Relaxed point defects in NbRh (Pmma)

Each is one defect in a periodic cell, named by the atoms that it adds and removes. Nearby atoms may have rearranged, and its site needn't be the most stable one. Unless it was free, the lattice is the bulk crystal's, which may come from another functional.

One interstitial H atom (HNb12Rh12), relaxed in r2SCAN with the lattice free:
25
Lattice="-13.684 0 -4.8442 13.6792 -2.8592 0.0137 -27.3584 0 -0.0273" pbc="T T T"
Nb -10.19 -2.842 -4.578
Nb -37.549 -0.022 -4.606
Rh -26.209 -1.432 -4.006
Rh -21.609 -1.432 -3.962
Rh -12.514 -1.432 -3.994
Rh -7.921 -1.432 -3.939
Nb -28.503 -0.006 -3.264
Nb -19.34 -2.858 -3.204
Nb -1.145 -2.858 -3.237
Nb -19.34 -0.005 -3.204
Rh -17.083 -1.432 -2.579
Rh -3.4 -1.432 -2.561
Rh -10.215 -1.432 -2.253
Rh -23.922 -1.432 -2.242
Nb 1.147 -2.84 -1.593
Nb -26.211 -0.024 -1.62
Nb -21.647 -0.006 -1.556
Nb 5.712 -2.858 -1.529
Rh -19.346 -1.432 -0.798
Rh -14.788 -1.432 -0.847
Rh -5.667 -1.432 -0.79
Rh -1.11 -1.432 -0.818
H -11.317 -1.432 -0.719
Nb -17.066 -0.004 -0.222
Nb -3.387 -0.001 -0.209

One Nb vacancy (Nb35Rh36), relaxed in r2SCAN:
71
Lattice="0 0 -9.6516 0 8.5359 4.8258 13.6728 0 0" pbc="T T T"
Rh 1.175 1.403 -8.843
Rh 5.661 1.403 -8.843
Nb 8.01 0 -8.106
Nb 12.5 0 -8.106
Rh 10.255 1.432 -7.428
Rh 3.418 1.355 -7.06
Rh 3.418 4.248 -7.081
Nb 1.097 0 -6.377
Nb 5.74 0 -6.377
Nb 1.172 2.773 -6.396
Nb 5.664 2.773 -6.396
Nb 1.163 5.599 -6.41
Nb 5.673 5.599 -6.41
Rh 7.955 4.265 -5.673
Rh 12.555 4.265 -5.673
Rh 7.98 1.425 -5.637
Rh 12.529 1.425 -5.637
Nb 10.255 0 -5.159
Nb 10.255 2.898 -5.077
Nb 10.255 5.74 -5.053
Nb 3.418 0 -4.576
Nb 3.418 2.754 -4.608
Nb 3.418 5.846 -4.458
Rh 1.18 4.262 -4.011
Rh 5.657 4.262 -4.011
Rh 1.175 7.133 -4.017
Rh 5.661 7.133 -4.017
Rh 1.094 1.41 -3.878
Rh 5.742 1.41 -3.878
Nb 8.049 0 -3.261
Nb 12.46 0 -3.261
Nb 8.014 2.911 -3.266
Nb 12.495 2.911 -3.266
Nb 7.937 5.735 -3.259
Nb 12.572 5.735 -3.259
Rh 10.255 1.428 -2.615
Rh 10.255 4.282 -2.592
Rh 10.255 7.104 -2.602
Rh 3.418 4.288 -2.255
Rh 3.418 1.459 -2.208
Rh 3.418 7.181 -2.234
Nb 1.163 2.936 -1.584
Nb 5.673 2.936 -1.584
Nb 1.172 5.763 -1.571
Nb 5.664 5.763 -1.571
Nb 1.356 0 -1.437
Nb 5.48 0 -1.437
Rh 7.9 1.412 -0.923
Rh 12.609 1.412 -0.923
Rh 7.955 4.27 -0.848
Rh 12.555 4.27 -0.848
Rh 7.98 7.111 -0.811
Rh 12.529 7.111 -0.811
Nb 10.255 5.638 -0.251
Nb 10.255 0 -0.239
Nb 10.255 2.796 -0.227
Nb 3.418 5.782 0.218
Nb 3.418 2.69 0.368
Rh 1.18 4.274 0.815
Rh 5.657 4.274 0.815
Rh 1.094 7.126 0.948
Rh 5.742 7.126 0.948
Nb 7.937 2.801 1.567
Nb 12.572 2.801 1.567
Nb 8.014 5.625 1.56
Nb 12.495 5.625 1.56
Rh 10.255 4.254 2.233
Rh 10.255 7.107 2.211
Rh 3.418 7.077 2.618
Rh 7.9 7.124 3.903
Rh 12.609 7.124 3.903

One Rh vacancy (Nb36Rh35), relaxed in r2SCAN:
71
Lattice="0 0 -9.6516 0 8.5359 4.8258 13.6728 0 0" pbc="T T T"
Nb 3.418 0.064 -9.326
Rh 1.104 1.423 -8.816
Rh 5.732 1.423 -8.816
Rh 10.255 1.423 -7.385
Rh 3.418 4.286 -7.014
Nb 1.197 0 -6.468
Nb 5.639 0 -6.468
Nb 1.197 2.846 -6.468
Nb 5.639 2.846 -6.468
Nb 1.13 5.692 -6.408
Nb 5.707 5.692 -6.408
Rh 7.936 1.423 -5.664
Rh 12.573 1.423 -5.664
Rh 7.952 4.253 -5.668
Rh 12.558 4.253 -5.668
Nb 10.255 5.7 -5.054
Nb 10.255 2.856 -5.038
Nb 3.418 5.835 -4.607
Nb 3.418 2.955 -4.541
Rh 1.224 1.423 -4.075
Rh 5.612 1.423 -4.075
Rh 1.136 4.272 -3.996
Rh 5.7 4.272 -3.996
Rh 1.119 7.106 -3.985
Rh 5.717 7.106 -3.985
Nb 7.963 0.024 -3.239
Nb 12.547 0.024 -3.239
Nb 7.963 2.822 -3.239
Nb 12.547 2.822 -3.239
Nb 8.008 5.663 -3.245
Nb 12.502 5.663 -3.245
Nb 8.007 8.527 -3.223
Nb 12.502 8.527 -3.223
Rh 10.255 1.423 -2.594
Rh 10.255 4.258 -2.583
Rh 10.255 7.11 -2.577
Rh 3.418 1.423 -2.244
Rh 3.418 4.258 -2.248
Rh 3.418 7.095 -2.188
Nb 1.179 0.007 -1.589
Nb 5.657 0.007 -1.589
Nb 1.179 2.839 -1.589
Nb 5.657 2.839 -1.589
Nb 1.13 5.689 -1.583
Nb 5.707 5.689 -1.583
Rh 7.978 1.423 -0.821
Rh 12.532 1.423 -0.821
Rh 7.962 4.266 -0.83
Rh 12.547 4.266 -0.83
Rh 7.952 7.128 -0.842
Rh 12.558 7.128 -0.842
Nb 10.255 2.847 -0.231
Nb 10.255 5.681 -0.228
Nb 10.255 8.525 -0.212
Nb 3.418 5.546 0.219
Nb 3.418 2.781 0.326
Nb 3.418 8.426 0.284
Rh 1.119 4.275 0.841
Rh 5.717 4.275 0.841
Rh 1.136 7.109 0.83
Rh 5.7 7.109 0.83
Nb 8.007 2.855 1.603
Nb 12.502 2.855 1.603
Nb 8.008 5.719 1.581
Nb 12.502 5.719 1.581
Rh 10.255 4.271 2.249
Rh 10.255 7.124 2.243
Rh 3.418 7.123 2.578
Rh 7.962 7.115 3.995
Rh 12.547 7.115 3.995
Nb 10.255 8.534 4.594
